Relaxed structures from a DFT study of these cases:
- a 2-atom W cluster on bare wurtzite ZnO(10-10)
- a single W adatom on bare wurtzite ZnO(10-10)
- a 3-atom W cluster on bare wurtzite ZnO(10-10)
- a 4-atom W cluster on bare wurtzite ZnO(10-10)
- a 5-atom W cluster on bare wurtzite ZnO(10-10)
- a 6-atom W cluster on bare wurtzite ZnO(10-10)

They can include metastable forms and reference structures, such as a clean host or a free molecule. Learned potentials proposed many of the starting structures, and made any amorphous part.

A slab (O64W5Zn64), relaxed in rev-vdW-DF2 with the first 64 atoms held:
133
Lattice="12.9027 0 0 0 10.3924 0 0 0 27.8" pbc="T T F"
O 1.607 1.972 2
O 4.833 1.972 2
O 8.059 1.972 2
O 11.284 1.972 2
O 1.607 7.168 2
O 4.833 7.168 2
O 8.059 7.168 2
O 11.284 7.168 2
Zn 1.607 0.163 2.344
Zn 4.833 0.163 2.344
Zn 8.059 0.163 2.344
Zn 11.284 0.163 2.344
Zn 1.607 5.359 2.344
Zn 4.833 5.359 2.344
Zn 8.059 5.359 2.344
Zn 11.284 5.359 2.344
Zn 3.22 2.578 2.815
Zn 6.446 2.578 2.815
Zn 9.671 2.578 2.815
Zn 12.897 2.578 2.815
Zn 3.22 7.774 2.815
Zn 6.446 7.774 2.815
Zn 9.671 7.774 2.815
Zn 12.897 7.774 2.815
O 3.22 4.541 2.964
O 6.446 4.541 2.964
O 9.671 4.541 2.964
O 12.897 4.541 2.964
O 3.22 9.737 2.964
O 6.446 9.737 2.964
O 9.671 9.737 2.964
O 12.897 9.737 2.964
O 3.22 1.941 4.765
O 6.446 1.941 4.765
O 9.671 1.941 4.765
O 12.897 1.941 4.765
O 3.22 7.137 4.765
O 6.446 7.137 4.765
O 9.671 7.137 4.765
O 12.897 7.137 4.765
Zn 3.22 5.179 4.878
Zn 6.446 5.179 4.878
Zn 9.671 5.179 4.878
Zn 12.897 5.179 4.878
Zn 3.22 10.376 4.878
Zn 6.446 10.376 4.878
Zn 9.671 10.376 4.878
Zn 12.897 10.376 4.878
Zn 1.607 2.556 5.675
Zn 4.833 2.556 5.675
Zn 8.059 2.556 5.675
Zn 11.284 2.556 5.675
Zn 1.607 7.752 5.675
Zn 4.833 7.752 5.675
Zn 8.059 7.752 5.675
Zn 11.284 7.752 5.675
O 1.607 4.53 5.758
O 4.833 4.53 5.758
O 8.059 4.53 5.758
O 11.284 4.53 5.758
O 1.607 9.726 5.758
O 4.833 9.726 5.758
O 8.059 9.726 5.758
O 11.284 9.726 5.758
O 11.314 1.916 7.547
O 1.612 1.917 7.583
O 4.809 1.914 7.58
O 8.036 1.928 7.564
Zn 8.018 5.187 7.631
Zn 11.323 5.184 7.634
O 1.606 7.119 7.606
O 4.838 7.12 7.61
O 8.056 7.165 7.607
O 11.282 7.163 7.609
Zn 1.613 5.128 7.687
Zn 4.825 5.131 7.691
Zn 1.613 10.323 7.669
Zn 4.826 10.318 7.669
Zn 8.059 10.34 7.656
Zn 11.293 10.332 7.657
Zn 9.69 2.657 8.327
Zn 6.417 2.6 8.434
Zn 3.208 2.53 8.538
Zn -0.001 2.596 8.47
Zn 3.219 7.748 8.535
Zn 9.67 7.754 8.538
O 9.664 4.623 8.577
Zn 0.003 7.72 8.557
Zn 6.439 7.727 8.558
O 3.221 4.512 8.674
O 6.476 4.564 8.711
O 12.873 4.567 8.693
O 3.221 9.728 8.672
O 6.468 9.713 8.664
O 9.673 9.733 8.696
O 12.883 9.704 8.66
O 9.709 2.026 10.173
O 6.345 1.929 10.349
O 0.041 1.93 10.358
Zn 9.7 5.224 10.439
Zn 9.696 0.09 10.493
O 3.211 1.903 10.496
O 3.217 7.097 10.48
O 6.503 7.119 10.543
O 12.855 7.103 10.532
O 9.655 7.221 10.547
Zn 0.134 10.372 10.524
Zn 6.312 10.358 10.53
Zn 3.204 5.125 10.639
Zn 6.505 5.135 10.677
Zn 12.817 5.104 10.676
Zn 3.224 10.315 10.652
Zn 8.004 2.567 10.987
Zn 1.603 2.733 11.169
Zn 4.791 2.766 11.162
Zn 1.607 7.876 11.192
Zn 4.826 7.866 11.195
Zn 11.345 2.563 11.254
Zn 11.297 7.91 11.271
Zn 8.043 7.987 11.268
O 1.559 4.561 11.541
O 4.87 4.586 11.529
O 1.606 9.712 11.544
O 4.843 9.705 11.548
O 11.105 4.496 11.607
O 8.25 4.482 11.656
O 11.377 9.807 11.689
O 8.003 9.873 11.726
W 9.419 3.401 13.022
W 10.828 0.731 13.113
W 8.505 0.919 13.1
W 11.524 2.78 14.188
W 9.378 2.191 15.09

A slab (O64W6Zn64), relaxed in r2SCAN+rVV10 with the first 64 atoms held:
134
Lattice="12.9027 0 0 0 10.3924 0 0 0 27.8" pbc="T T F"
O 1.607 1.972 2
O 4.833 1.972 2
O 8.059 1.972 2
O 11.284 1.972 2
O 1.607 7.168 2
O 4.833 7.168 2
O 8.059 7.168 2
O 11.284 7.168 2
Zn 1.607 0.163 2.344
Zn 4.833 0.163 2.344
Zn 8.059 0.163 2.344
Zn 11.284 0.163 2.344
Zn 1.607 5.359 2.344
Zn 4.833 5.359 2.344
Zn 8.059 5.359 2.344
Zn 11.284 5.359 2.344
Zn 3.22 2.578 2.815
Zn 6.446 2.578 2.815
Zn 9.671 2.578 2.815
Zn 12.897 2.578 2.815
Zn 3.22 7.774 2.815
Zn 6.446 7.774 2.815
Zn 9.671 7.774 2.815
Zn 12.897 7.774 2.815
O 3.22 4.541 2.964
O 6.446 4.541 2.964
O 9.671 4.541 2.964
O 12.897 4.541 2.964
O 3.22 9.737 2.964
O 6.446 9.737 2.964
O 9.671 9.737 2.964
O 12.897 9.737 2.964
O 3.22 1.941 4.765
O 6.446 1.941 4.765
O 9.671 1.941 4.765
O 12.897 1.941 4.765
O 3.22 7.137 4.765
O 6.446 7.137 4.765
O 9.671 7.137 4.765
O 12.897 7.137 4.765
Zn 3.22 5.179 4.878
Zn 6.446 5.179 4.878
Zn 9.671 5.179 4.878
Zn 12.897 5.179 4.878
Zn 3.22 10.376 4.878
Zn 6.446 10.376 4.878
Zn 9.671 10.376 4.878
Zn 12.897 10.376 4.878
Zn 1.607 2.556 5.675
Zn 4.833 2.556 5.675
Zn 8.059 2.556 5.675
Zn 11.284 2.556 5.675
Zn 1.607 7.752 5.675
Zn 4.833 7.752 5.675
Zn 8.059 7.752 5.675
Zn 11.284 7.752 5.675
O 1.607 4.53 5.758
O 4.833 4.53 5.758
O 8.059 4.53 5.758
O 11.284 4.53 5.758
O 1.607 9.726 5.758
O 4.833 9.726 5.758
O 8.059 9.726 5.758
O 11.284 9.726 5.758
O 1.604 1.941 7.538
O 11.289 1.938 7.545
O 4.837 1.927 7.564
O 8.079 1.937 7.58
Zn 1.639 5.179 7.596
Zn 4.855 5.178 7.626
Zn 8.018 5.174 7.622
Zn 11.229 5.192 7.581
O 1.597 7.145 7.561
O 4.813 7.155 7.59
O 8.081 7.152 7.592
O 11.3 7.155 7.566
Zn 1.623 10.374 7.624
Zn 8.059 10.35 7.649
Zn 11.291 10.372 7.623
Zn 4.823 10.339 7.66
O 12.876 4.532 8.382
Zn 3.199 2.57 8.452
Zn 6.45 2.566 8.46
Zn 9.715 2.561 8.496
Zn 12.899 2.566 8.485
O 3.236 4.542 8.516
O 9.642 4.535 8.504
Zn 0.005 7.799 8.511
Zn 3.169 7.765 8.533
Zn 6.445 7.768 8.479
Zn 9.721 7.778 8.52
O 6.439 4.536 8.58
O 3.195 9.733 8.596
O 6.448 9.733 8.578
O 9.696 9.744 8.569
O 0.005 9.755 8.551
Zn 12.836 5.375 10.1
O 0.023 1.84 10.278
O 3.196 1.866 10.3
Zn 9.519 5.221 10.345
O 6.457 1.932 10.388
O 9.754 1.901 10.386
Zn 3.313 5.22 10.382
O 6.454 7.112 10.409
O 3.154 7.17 10.432
O 9.75 7.158 10.423
O 0.018 7.277 10.395
Zn 0.042 10.238 10.429
Zn 6.427 5.131 10.546
Zn 3.211 10.289 10.518
Zn 6.448 10.349 10.534
Zn 9.674 10.32 10.466
O 1.52 4.482 10.896
Zn 4.78 2.677 10.979
Zn 8.122 2.686 10.984
O 11.257 4.406 10.959
Zn 4.809 7.911 11.026
Zn 8.095 7.918 11.014
Zn 1.601 2.41 11.332
O 4.793 4.502 11.329
O 8.068 4.512 11.331
O 8.084 9.744 11.344
Zn 11.385 2.403 11.442
O 4.831 9.737 11.359
O 11.287 9.618 11.482
O 1.611 9.7 11.623
Zn 11.37 7.531 11.676
Zn 1.58 7.43 11.798
W 1.121 4.774 12.739
W 11.68 4.921 12.734
W 11.681 0.344 13.084
W 1.062 0.438 13.189
W 1.911 2.701 13.93
W 12.475 2.748 13.987

A slab (O64W6Zn64, net moment 2 μB), relaxed in r2SCAN+rVV10 with the first 64 atoms held:
134
Lattice="12.9027 0 0 0 10.3924 0 0 0 27.8" pbc="T T F"
O 1.607 1.972 2
O 4.833 1.972 2
O 8.059 1.972 2
O 11.284 1.972 2
O 1.607 7.168 2
O 4.833 7.168 2
O 8.059 7.168 2
O 11.284 7.168 2
Zn 1.607 0.163 2.344
Zn 4.833 0.163 2.344
Zn 8.059 0.163 2.344
Zn 11.284 0.163 2.344
Zn 1.607 5.359 2.344
Zn 4.833 5.359 2.344
Zn 8.059 5.359 2.344
Zn 11.284 5.359 2.344
Zn 3.22 2.578 2.815
Zn 6.446 2.578 2.815
Zn 9.671 2.578 2.815
Zn 12.897 2.578 2.815
Zn 3.22 7.774 2.815
Zn 6.446 7.774 2.815
Zn 9.671 7.774 2.815
Zn 12.897 7.774 2.815
O 3.22 4.541 2.964
O 6.446 4.541 2.964
O 9.671 4.541 2.964
O 12.897 4.541 2.964
O 3.22 9.737 2.964
O 6.446 9.737 2.964
O 9.671 9.737 2.964
O 12.897 9.737 2.964
O 3.22 1.941 4.765
O 6.446 1.941 4.765
O 9.671 1.941 4.765
O 12.897 1.941 4.765
O 3.22 7.137 4.765
O 6.446 7.137 4.765
O 9.671 7.137 4.765
O 12.897 7.137 4.765
Zn 3.22 5.179 4.878
Zn 6.446 5.179 4.878
Zn 9.671 5.179 4.878
Zn 12.897 5.179 4.878
Zn 3.22 10.376 4.878
Zn 6.446 10.376 4.878
Zn 9.671 10.376 4.878
Zn 12.897 10.376 4.878
Zn 1.607 2.556 5.675
Zn 4.833 2.556 5.675
Zn 8.059 2.556 5.675
Zn 11.284 2.556 5.675
Zn 1.607 7.752 5.675
Zn 4.833 7.752 5.675
Zn 8.059 7.752 5.675
Zn 11.284 7.752 5.675
O 1.607 4.53 5.758
O 4.833 4.53 5.758
O 8.059 4.53 5.758
O 11.284 4.53 5.758
O 1.607 9.726 5.758
O 4.833 9.726 5.758
O 8.059 9.726 5.758
O 11.284 9.726 5.758
O 1.605 1.94 7.537
O 11.287 1.938 7.544
O 4.835 1.927 7.564
O 8.078 1.935 7.58
Zn 1.64 5.18 7.596
Zn 4.851 5.177 7.628
Zn 8.016 5.174 7.622
Zn 11.228 5.191 7.582
O 1.6 7.145 7.56
O 4.813 7.154 7.589
O 8.081 7.152 7.593
O 11.3 7.155 7.567
Zn 1.623 10.374 7.623
Zn 11.291 10.372 7.623
Zn 4.824 10.339 7.66
Zn 8.061 10.348 7.65
O 12.877 4.535 8.381
Zn 3.198 2.569 8.454
Zn 6.449 2.565 8.459
Zn 9.713 2.56 8.496
Zn 12.898 2.57 8.479
O 3.232 4.542 8.522
O 9.641 4.534 8.502
Zn 0.008 7.796 8.509
Zn 3.171 7.766 8.534
Zn 6.444 7.767 8.48
Zn 9.721 7.775 8.522
O 6.437 4.536 8.579
O 3.195 9.734 8.596
O 6.449 9.732 8.579
O 9.698 9.742 8.573
O 0.005 9.753 8.551
Zn 12.834 5.369 10.104
O 0.021 1.842 10.269
O 3.194 1.87 10.304
Zn 9.524 5.217 10.345
O 6.455 1.929 10.387
O 9.752 1.898 10.384
Zn 3.3 5.218 10.391
O 6.455 7.113 10.41
O 3.156 7.169 10.429
O 9.755 7.155 10.425
O 0.028 7.275 10.392
Zn 0.043 10.243 10.425
Zn 6.425 5.131 10.545
Zn 3.215 10.294 10.517
Zn 6.451 10.346 10.536
Zn 9.678 10.319 10.47
O 1.51 4.476 10.916
Zn 4.78 2.679 10.979
Zn 8.119 2.686 10.979
O 11.257 4.406 10.96
Zn 4.808 7.908 11.028
Zn 8.098 7.914 11.015
Zn 1.591 2.414 11.335
O 4.79 4.503 11.329
O 8.067 4.512 11.328
O 8.088 9.74 11.346
Zn 11.389 2.407 11.434
O 4.832 9.736 11.359
O 11.3 9.609 11.491
O 1.613 9.7 11.621
Zn 11.384 7.531 11.666
Zn 1.586 7.434 11.802
W 11.676 4.927 12.746
W 1.112 4.801 12.759
W 11.671 0.348 13.082
W 1.065 0.443 13.174
W 1.911 2.706 13.939
W 12.487 2.757 13.977

A slab (O64W6Zn64), relaxed in r2SCAN+rVV10 with the first 64 atoms held:
134
Lattice="12.9027 0 0 0 10.3924 0 0 0 27.8" pbc="T T F"
O 1.607 1.972 2
O 4.833 1.972 2
O 8.059 1.972 2
O 11.284 1.972 2
O 1.607 7.168 2
O 4.833 7.168 2
O 8.059 7.168 2
O 11.284 7.168 2
Zn 1.607 0.163 2.344
Zn 4.833 0.163 2.344
Zn 8.059 0.163 2.344
Zn 11.284 0.163 2.344
Zn 1.607 5.359 2.344
Zn 4.833 5.359 2.344
Zn 8.059 5.359 2.344
Zn 11.284 5.359 2.344
Zn 3.22 2.578 2.815
Zn 6.446 2.578 2.815
Zn 9.671 2.578 2.815
Zn 12.897 2.578 2.815
Zn 3.22 7.774 2.815
Zn 6.446 7.774 2.815
Zn 9.671 7.774 2.815
Zn 12.897 7.774 2.815
O 3.22 4.541 2.964
O 6.446 4.541 2.964
O 9.671 4.541 2.964
O 12.897 4.541 2.964
O 3.22 9.737 2.964
O 6.446 9.737 2.964
O 9.671 9.737 2.964
O 12.897 9.737 2.964
O 3.22 1.941 4.765
O 6.446 1.941 4.765
O 9.671 1.941 4.765
O 12.897 1.941 4.765
O 3.22 7.137 4.765
O 6.446 7.137 4.765
O 9.671 7.137 4.765
O 12.897 7.137 4.765
Zn 3.22 5.179 4.878
Zn 6.446 5.179 4.878
Zn 9.671 5.179 4.878
Zn 12.897 5.179 4.878
Zn 3.22 10.376 4.878
Zn 6.446 10.376 4.878
Zn 9.671 10.376 4.878
Zn 12.897 10.376 4.878
Zn 1.607 2.556 5.675
Zn 4.833 2.556 5.675
Zn 8.059 2.556 5.675
Zn 11.284 2.556 5.675
Zn 1.607 7.752 5.675
Zn 4.833 7.752 5.675
Zn 8.059 7.752 5.675
Zn 11.284 7.752 5.675
O 1.607 4.53 5.758
O 4.833 4.53 5.758
O 8.059 4.53 5.758
O 11.284 4.53 5.758
O 1.607 9.726 5.758
O 4.833 9.726 5.758
O 8.059 9.726 5.758
O 11.284 9.726 5.758
O 1.629 1.921 7.531
O 11.248 1.915 7.52
O 4.846 1.917 7.562
O 8.04 1.917 7.557
Zn 4.846 5.147 7.645
Zn 8.045 5.146 7.644
Zn 1.628 5.188 7.615
Zn 11.269 5.19 7.617
O 4.83 7.125 7.583
O 8.061 7.124 7.581
O 1.61 7.151 7.582
O 11.291 7.154 7.586
Zn 1.604 10.344 7.625
Zn 4.839 10.334 7.64
Zn 8.053 10.335 7.638
Zn 11.294 10.342 7.628
Zn 12.884 2.695 8.208
Zn 3.233 2.602 8.39
Zn 9.654 2.602 8.389
Zn 6.447 2.554 8.475
Zn 0.002 7.725 8.498
Zn 3.225 7.751 8.482
Zn 6.446 7.766 8.468
Zn 9.667 7.754 8.472
O 6.445 4.522 8.602
O 3.202 4.562 8.607
O 9.692 4.563 8.601
O 12.9 4.63 8.607
O 0 9.694 8.624
O 3.199 9.72 8.598
O 6.447 9.731 8.606
O 9.694 9.72 8.594
O 12.845 1.982 9.996
O 3.252 1.942 10.282
O 9.611 1.944 10.269
Zn 0.021 0.063 10.393
O 6.444 1.925 10.411
O 3.179 7.144 10.445
O 6.445 7.109 10.395
O 9.7 7.141 10.432
Zn 3.337 10.388 10.447
Zn 9.55 10.388 10.439
Zn 6.444 5.142 10.545
Zn 0.028 5.182 10.493
Zn 3.232 5.166 10.51
Zn 9.643 5.164 10.498
O 0.021 7.17 10.503
Zn 6.446 10.35 10.552
Zn 1.537 2.485 10.938
Zn 11.284 2.481 11.022
Zn 4.83 2.757 11.008
Zn 4.845 7.914 11.043
Zn 8.044 7.916 11.045
Zn 8.052 2.747 11.053
Zn 11.28 7.925 11.11
Zn 1.63 7.999 11.134
O 4.808 4.565 11.398
O 8.078 4.566 11.401
O 4.829 9.733 11.408
O 8.064 9.735 11.41
O 1.614 4.477 11.536
O 11.295 4.59 11.538
O 11.243 9.809 11.551
O 1.665 9.876 11.593
W 11.718 0.746 12.971
W 1.147 0.864 13.043
W 1.164 3.496 13.277
W 11.751 3.67 13.251
W 10.766 2.052 14.792
W 0.173 2.023 15.077

A slab (O64W6Zn64), relaxed in r2SCAN+rVV10 with the first 64 atoms held:
134
Lattice="12.9027 0 0 0 10.3924 0 0 0 27.8" pbc="T T F"
O 1.607 1.972 2
O 4.833 1.972 2
O 8.059 1.972 2
O 11.284 1.972 2
O 1.607 7.168 2
O 4.833 7.168 2
O 8.059 7.168 2
O 11.284 7.168 2
Zn 1.607 0.163 2.344
Zn 4.833 0.163 2.344
Zn 8.059 0.163 2.344
Zn 11.284 0.163 2.344
Zn 1.607 5.359 2.344
Zn 4.833 5.359 2.344
Zn 8.059 5.359 2.344
Zn 11.284 5.359 2.344
Zn 3.22 2.578 2.815
Zn 6.446 2.578 2.815
Zn 9.671 2.578 2.815
Zn 12.897 2.578 2.815
Zn 3.22 7.774 2.815
Zn 6.446 7.774 2.815
Zn 9.671 7.774 2.815
Zn 12.897 7.774 2.815
O 3.22 4.541 2.964
O 6.446 4.541 2.964
O 9.671 4.541 2.964
O 12.897 4.541 2.964
O 3.22 9.737 2.964
O 6.446 9.737 2.964
O 9.671 9.737 2.964
O 12.897 9.737 2.964
O 3.22 1.941 4.765
O 6.446 1.941 4.765
O 9.671 1.941 4.765
O 12.897 1.941 4.765
O 3.22 7.137 4.765
O 6.446 7.137 4.765
O 9.671 7.137 4.765
O 12.897 7.137 4.765
Zn 3.22 5.179 4.878
Zn 6.446 5.179 4.878
Zn 9.671 5.179 4.878
Zn 12.897 5.179 4.878
Zn 3.22 10.376 4.878
Zn 6.446 10.376 4.878
Zn 9.671 10.376 4.878
Zn 12.897 10.376 4.878
Zn 1.607 2.556 5.675
Zn 4.833 2.556 5.675
Zn 8.059 2.556 5.675
Zn 11.284 2.556 5.675
Zn 1.607 7.752 5.675
Zn 4.833 7.752 5.675
Zn 8.059 7.752 5.675
Zn 11.284 7.752 5.675
O 1.607 4.53 5.758
O 4.833 4.53 5.758
O 8.059 4.53 5.758
O 11.284 4.53 5.758
O 1.607 9.726 5.758
O 4.833 9.726 5.758
O 8.059 9.726 5.758
O 11.284 9.726 5.758
O 1.579 1.944 7.547
O 1.565 7.126 7.54
O 4.826 7.111 7.55
O 4.849 1.945 7.559
O 8.091 1.924 7.571
O 11.308 1.941 7.559
Zn 1.593 5.149 7.635
Zn 4.835 5.132 7.643
Zn 11.262 5.142 7.635
O 8.01 7.137 7.587
O 11.26 7.124 7.556
Zn 1.618 10.384 7.611
Zn 4.87 10.374 7.634
Zn 11.289 10.376 7.622
Zn 8.065 5.152 7.653
Zn 8.081 10.342 7.653
Zn 3.207 7.778 8.348
Zn 3.194 2.567 8.44
Zn 9.649 7.757 8.444
Zn 12.859 7.755 8.442
Zn 6.471 2.575 8.45
Zn 9.717 2.554 8.504
Zn 12.898 2.588 8.531
O 3.208 4.531 8.529
O 12.879 4.557 8.543
Zn 6.384 7.753 8.521
O 0.012 9.729 8.536
O 3.237 9.727 8.51
O 6.447 4.537 8.56
O 9.672 4.52 8.571
O 6.46 9.719 8.567
O 9.712 9.724 8.583
O 3.077 7.104 10.232
O 3.208 1.837 10.261
O 9.626 7.078 10.329
O 0.013 1.935 10.371
O 6.481 1.917 10.363
O 9.723 1.876 10.382
O 0.027 7.102 10.35
Zn 3.152 10.269 10.426
Zn 0.015 10.365 10.391
Zn 12.874 5.017 10.484
Zn 3.163 5.069 10.473
Zn 6.416 5.138 10.514
Zn 9.736 5.093 10.531
O 6.258 7.137 10.451
Zn 6.521 10.341 10.487
Zn 9.771 10.313 10.52
Zn 4.793 2.652 10.932
Zn 8.114 2.73 10.963
Zn 7.963 7.837 10.962
W 1.616 8.02 11.137
Zn 11.013 8.033 11.206
Zn 1.657 2.58 11.349
O 1.584 4.468 11.324
O 4.791 4.482 11.278
O 8.059 4.55 11.292
O 8.136 9.662 11.284
O 4.86 9.836 11.341
Zn 11.314 2.532 11.434
O 11.305 4.446 11.411
Zn 4.666 7.694 11.46
W 11.907 9.868 12.719
O 2.112 1.409 12.836
O 11.101 1.071 12.855
W 1.539 10.072 12.851
W 0.078 7.323 13.04
Zn 4.317 9.42 13.166
W 2.462 7.714 13.548
W 0.53 8.849 14.752

A slab (O64W6Zn64, net moment 2 μB), relaxed in PBEsol with the first 64 atoms held:
134
Lattice="12.9027 0 0 0 10.3924 0 0 0 27.8" pbc="T T F"
O 1.607 1.972 2
O 4.833 1.972 2
O 8.059 1.972 2
O 11.284 1.972 2
O 1.607 7.168 2
O 4.833 7.168 2
O 8.059 7.168 2
O 11.284 7.168 2
Zn 1.607 0.163 2.344
Zn 4.833 0.163 2.344
Zn 8.059 0.163 2.344
Zn 11.284 0.163 2.344
Zn 1.607 5.359 2.344
Zn 4.833 5.359 2.344
Zn 8.059 5.359 2.344
Zn 11.284 5.359 2.344
Zn 3.22 2.578 2.815
Zn 6.446 2.578 2.815
Zn 9.671 2.578 2.815
Zn 12.897 2.578 2.815
Zn 3.22 7.774 2.815
Zn 6.446 7.774 2.815
Zn 9.671 7.774 2.815
Zn 12.897 7.774 2.815
O 3.22 4.541 2.964
O 6.446 4.541 2.964
O 9.671 4.541 2.964
O 12.897 4.541 2.964
O 3.22 9.737 2.964
O 6.446 9.737 2.964
O 9.671 9.737 2.964
O 12.897 9.737 2.964
O 3.22 1.941 4.765
O 6.446 1.941 4.765
O 9.671 1.941 4.765
O 12.897 1.941 4.765
O 3.22 7.137 4.765
O 6.446 7.137 4.765
O 9.671 7.137 4.765
O 12.897 7.137 4.765
Zn 3.22 5.179 4.878
Zn 6.446 5.179 4.878
Zn 9.671 5.179 4.878
Zn 12.897 5.179 4.878
Zn 3.22 10.376 4.878
Zn 6.446 10.376 4.878
Zn 9.671 10.376 4.878
Zn 12.897 10.376 4.878
Zn 1.607 2.556 5.675
Zn 4.833 2.556 5.675
Zn 8.059 2.556 5.675
Zn 11.284 2.556 5.675
Zn 1.607 7.752 5.675
Zn 4.833 7.752 5.675
Zn 8.059 7.752 5.675
Zn 11.284 7.752 5.675
O 1.607 4.53 5.758
O 4.833 4.53 5.758
O 8.059 4.53 5.758
O 11.284 4.53 5.758
O 1.607 9.726 5.758
O 4.833 9.726 5.758
O 8.059 9.726 5.758
O 11.284 9.726 5.758
O 1.609 1.938 7.541
O 11.281 1.935 7.545
O 4.833 1.925 7.569
O 8.078 1.933 7.583
Zn 1.645 5.187 7.597
Zn 4.852 5.176 7.632
Zn 8.018 5.173 7.626
Zn 11.226 5.197 7.584
O 1.601 7.153 7.568
O 4.812 7.153 7.594
O 8.082 7.151 7.596
O 11.297 7.162 7.574
Zn 1.622 10.37 7.631
Zn 11.292 10.367 7.631
Zn 4.824 10.337 7.664
Zn 8.062 10.345 7.654
O 12.878 4.543 8.385
Zn 3.199 2.565 8.467
Zn 6.449 2.563 8.463
Zn 9.71 2.557 8.505
Zn 12.896 2.577 8.465
O 3.233 4.54 8.534
O 9.643 4.533 8.517
Zn 0.005 7.799 8.521
Zn 3.174 7.765 8.548
Zn 6.445 7.766 8.484
Zn 9.718 7.774 8.538
O 6.438 4.534 8.588
O 3.195 9.736 8.613
O 6.448 9.732 8.588
O 9.698 9.743 8.591
O 0.006 9.758 8.581
Zn 12.836 5.37 10.115
O 0.006 1.862 10.258
O 3.196 1.87 10.33
O 6.455 1.921 10.394
O 9.747 1.897 10.402
Zn 3.315 5.213 10.406
Zn 9.512 5.22 10.361
O 6.455 7.108 10.418
O 9.752 7.153 10.449
O 0.019 7.271 10.406
O 3.157 7.16 10.451
Zn 0.045 10.261 10.456
Zn 3.226 10.291 10.537
Zn 6.45 10.341 10.549
Zn 9.664 10.319 10.491
Zn 6.426 5.13 10.555
O 1.518 4.449 10.918
Zn 4.789 2.692 10.974
Zn 8.113 2.698 10.973
O 11.256 4.394 10.965
Zn 4.812 7.918 11.02
Zn 8.093 7.925 11.012
Zn 1.573 2.398 11.335
Zn 11.391 2.414 11.44
O 4.797 4.507 11.362
O 8.062 4.516 11.357
O 4.837 9.736 11.391
O 8.079 9.743 11.379
O 11.287 9.606 11.529
Zn 11.383 7.508 11.701
O 1.63 9.67 11.66
Zn 1.573 7.413 11.804
W 1.103 4.779 12.747
W 11.678 4.905 12.741
W 11.7 0.392 13.055
W 1.063 0.482 13.14
W 1.899 2.719 13.963
W 12.472 2.757 14.025

A slab (O64W6Zn64, net moment 2 μB), relaxed in rev-vdW-DF2 with the first 64 atoms held:
134
Lattice="12.9027 0 0 0 10.3924 0 0 0 27.8" pbc="T T F"
O 1.607 1.972 2
O 4.833 1.972 2
O 8.059 1.972 2
O 11.284 1.972 2
O 1.607 7.168 2
O 4.833 7.168 2
O 8.059 7.168 2
O 11.284 7.168 2
Zn 1.607 0.163 2.344
Zn 4.833 0.163 2.344
Zn 8.059 0.163 2.344
Zn 11.284 0.163 2.344
Zn 1.607 5.359 2.344
Zn 4.833 5.359 2.344
Zn 8.059 5.359 2.344
Zn 11.284 5.359 2.344
Zn 3.22 2.578 2.815
Zn 6.446 2.578 2.815
Zn 9.671 2.578 2.815
Zn 12.897 2.578 2.815
Zn 3.22 7.774 2.815
Zn 6.446 7.774 2.815
Zn 9.671 7.774 2.815
Zn 12.897 7.774 2.815
O 3.22 4.541 2.964
O 6.446 4.541 2.964
O 9.671 4.541 2.964
O 12.897 4.541 2.964
O 3.22 9.737 2.964
O 6.446 9.737 2.964
O 9.671 9.737 2.964
O 12.897 9.737 2.964
O 3.22 1.941 4.765
O 6.446 1.941 4.765
O 9.671 1.941 4.765
O 12.897 1.941 4.765
O 3.22 7.137 4.765
O 6.446 7.137 4.765
O 9.671 7.137 4.765
O 12.897 7.137 4.765
Zn 3.22 5.179 4.878
Zn 6.446 5.179 4.878
Zn 9.671 5.179 4.878
Zn 12.897 5.179 4.878
Zn 3.22 10.376 4.878
Zn 6.446 10.376 4.878
Zn 9.671 10.376 4.878
Zn 12.897 10.376 4.878
Zn 1.607 2.556 5.675
Zn 4.833 2.556 5.675
Zn 8.059 2.556 5.675
Zn 11.284 2.556 5.675
Zn 1.607 7.752 5.675
Zn 4.833 7.752 5.675
Zn 8.059 7.752 5.675
Zn 11.284 7.752 5.675
O 1.607 4.53 5.758
O 4.833 4.53 5.758
O 8.059 4.53 5.758
O 11.284 4.53 5.758
O 1.607 9.726 5.758
O 4.833 9.726 5.758
O 8.059 9.726 5.758
O 11.284 9.726 5.758
O 1.607 1.939 7.564
O 4.834 1.928 7.592
O 8.078 1.936 7.606
O 11.285 1.937 7.569
Zn 1.642 5.176 7.619
Zn 11.229 5.184 7.607
O 1.598 7.153 7.591
O 4.813 7.154 7.617
O 8.081 7.152 7.618
O 11.299 7.16 7.595
Zn 4.853 5.166 7.658
Zn 8.018 5.163 7.652
Zn 4.828 10.329 7.689
Zn 8.057 10.338 7.679
Zn 1.624 10.359 7.652
Zn 11.288 10.357 7.652
O 12.879 4.533 8.442
Zn 3.198 2.551 8.526
Zn 6.45 2.554 8.524
Zn 12.898 2.553 8.537
Zn 6.445 7.753 8.547
Zn 9.712 2.543 8.562
O 3.229 4.539 8.59
O 9.646 4.533 8.574
Zn 0.003 7.781 8.589
Zn 3.173 7.752 8.603
Zn 9.718 7.76 8.593
O 9.696 9.744 8.643
O 0.005 9.754 8.621
O 6.438 4.539 8.653
O 3.197 9.737 8.665
O 6.449 9.734 8.653
Zn 12.837 5.366 10.179
O 0.011 1.853 10.353
O 3.192 1.877 10.409
Zn 9.518 5.211 10.432
O 6.458 1.927 10.473
O 9.755 1.9 10.478
Zn 3.308 5.205 10.473
O 6.455 7.115 10.501
O 3.151 7.163 10.523
O 9.757 7.157 10.519
O 0.011 7.274 10.499
Zn 0.043 10.237 10.512
Zn 6.426 5.126 10.646
Zn 3.224 10.284 10.603
Zn 6.451 10.334 10.635
Zn 9.668 10.309 10.558
Zn 4.789 2.675 11.118
Zn 8.121 2.682 11.119
O 11.272 4.412 11.095
O 1.501 4.465 11.054
Zn 4.804 7.901 11.168
Zn 8.1 7.908 11.162
Zn 1.578 2.396 11.456
O 4.786 4.512 11.476
O 8.072 4.52 11.473
O 4.83 9.741 11.506
O 8.088 9.749 11.495
Zn 11.395 2.41 11.556
O 11.302 9.638 11.634
Zn 11.376 7.516 11.842
O 1.614 9.699 11.755
Zn 1.582 7.427 11.945
W 1.102 4.801 12.897
W 11.668 4.918 12.89
W 11.692 0.388 13.208
W 1.069 0.475 13.283
W 1.913 2.727 14.119
W 12.474 2.761 14.189
